Relaxed structures: amorphous SiO2/HfO2 with an oxide layer of 50% Sr and 50% Tb

Each slab has the added oxide between SiO2 below and HfO2 above. Learned potentials melted, quenched and relaxed it. DFT then relaxed only its middle, for up to 12 steps.

A slab (Hf24O106Si24Sr4Tb4), relaxed in r2SCAN:
162
Lattice="10.5 0 0 0 10.5 0 0 0 30" pbc="T T F"
O 0.847 8.879 5.492
O 0.932 1.259 5.708
O 0.265 6.257 5.819
O 2.784 7.264 5.835
Si 1.23 7.497 6.262
Si 0.783 10.255 6.343
O 1.045 3.868 6.413
O 5.348 8.243 6.445
O 8.918 4.305 6.481
O 4.71 5.647 6.572
Si 10.377 4.962 6.726
Si 4.135 7.156 6.691
Si 1.398 2.364 6.837
O 9.794 10.191 6.94
O 8.168 1.87 7.063
O 2.973 2.084 7.138
O 4.761 0.127 7.229
O 6.418 3.913 7.259
Si 7.937 3.423 7.436
O 7.31 9.97 7.444
O 2.071 10.156 7.362
Si 5.804 9.42 7.513
Si 8.584 0.428 7.687
Si 3.33 0.616 7.768
Si 5.347 4.935 7.888
O 1.03 7.616 7.892
O 0.608 2.029 8.218
O 10.328 5.417 8.288
O 3.703 7.353 8.25
O 4.253 4.157 8.797
O 5.888 6.121 8.91
O 8.192 3.64 9.01
O 5.713 8.797 9.016
Si 0.256 6.779 9.057
O 9.165 0.664 9.209
Si 4.938 7.411 9.307
O 3.46 0.611 9.376
Si 10.439 1.624 9.595
O 9.674 7.629 9.808
O 1.527 6.435 10.086
O 2.421 2.787 10.214
Si 3.759 3.704 10.268
O 0.957 0.606 10.366
Si 2.531 1.192 10.577
O 9.967 2.754 10.612
Si 8.488 3.452 10.601
O 4.131 7.34 10.701
O 4.92 2.778 10.889
Si 2.796 6.456 11.082
Tb 9.864 9.31 11.053
O 7.444 2.393 11.24
O 3.406 4.946 11.251
O 7.851 9.419 11.448
O 8.525 4.756 11.53
Si 5.995 2.183 11.934
O 2.962 0.885 12.034
O 5.824 0.545 12.199
O 2.314 7.006 12.508
Si 7.038 9.967 12.7
O 0.497 8.994 12.891
Si 8.589 5.181 13.126
O 9.957 6.069 13.343
O 5.788 2.867 13.371
O 7.294 6.129 13.373
O 6.256 8.72 13.434
Si 1.751 8.181 13.485
O 8.04 0.35 13.625
Tb 3.985 0.377 13.825
O 8.729 3.872 14.106
O 2.95 9.036 14.094
Si 6.615 7.327 14.329
Sr 4.117 4.301 14.631
O 1.343 4.58 14.646
Si 0.432 5.914 14.651
O 1.242 7.327 14.822
Tb 7.383 2.073 14.9
O 5.25 6.702 14.938
O 5.679 0.652 15.164
Sr 9.477 9.61 15.176
O 0.317 1.696 15.336
O 3.21 1.922 15.352
O 7.753 7.773 15.388
Hf 10.257 3.53 15.836
O 10.036 5.657 15.979
Sr 3.601 8.011 16.322
O 7.96 0.469 16.526
O 5.412 3.25 16.539
Hf 1.804 1.32 16.658
Hf 4.822 1.252 16.803
O 8.508 3.036 16.764
O 0.837 9.961 16.817
O 3.427 10.339 16.825
Sr 8.297 6.499 17.317
O 1.048 3.201 17.37
Hf 8.146 1.507 18.067
O 3.39 2.009 18.261
O 4.708 6.743 18.254
O 2.134 7.87 18.433
O 5.979 1.387 18.5
O 10.065 1.109 18.577
O 9.502 8.32 18.568
Hf 0.755 9.245 18.581
Tb 5.101 3.784 18.654
O 2.988 4.769 18.738
O 9.646 4.768 18.765
Hf 1.043 4.154 19.254
O 6.706 5.445 19.296
Si 5.76 6.789 19.473
O 6.73 8.043 19.497
Hf 2.933 6.525 19.642
O 1.763 0.057 19.789
O 7.331 2.956 19.822
O 7.788 0.077 19.852
Hf 3.323 1.313 20.146
Hf 8.44 4.673 20.293
O 1.251 5.843 20.277
Hf 8.49 8.529 20.287
Hf 0.141 1.27 20.418
O 1.716 2.584 20.364
Hf 6.425 1.264 20.577
O 4.729 2.751 20.7
O 4.721 6.594 20.741
O 4.768 10.491 20.743
O 9.818 3.134 20.814
O 8.996 6.606 20.77
O 10.019 9.869 20.853
O 3.152 1.313 22.459
O 8.399 1.311 22.456
O 3.147 4.804 22.461
O 8.397 4.804 22.463
O 3.151 8.303 22.462
O 8.399 8.301 22.461
O 0.425 1.307 22.656
O 5.676 1.306 22.651
O 0.423 4.806 22.664
O 5.674 4.805 22.658
O 0.425 8.304 22.659
O 5.675 8.305 22.656
Hf 4.559 3.055 22.944
Hf 9.81 3.055 22.948
Hf 4.56 6.553 22.945
Hf 4.563 10.056 22.945
Hf 9.813 10.056 22.943
Hf 9.81 6.555 22.951
Hf 1.897 1.306 24.043
Hf 7.147 1.306 24.04
Hf 1.896 4.804 24.048
Hf 7.145 4.804 24.046
Hf 1.896 8.304 24.046
Hf 7.145 8.304 24.044
O 3.188 3.055 24.417
O 8.439 3.054 24.42
O 3.187 6.554 24.416
O 8.437 6.555 24.421
O 3.19 10.057 24.415
O 8.439 10.058 24.41
O 0.747 3.054 24.475
O 5.997 3.054 24.469
O 0.747 6.557 24.479
O 5.997 6.556 24.472
O 0.75 10.056 24.469
O 6 10.057 24.469
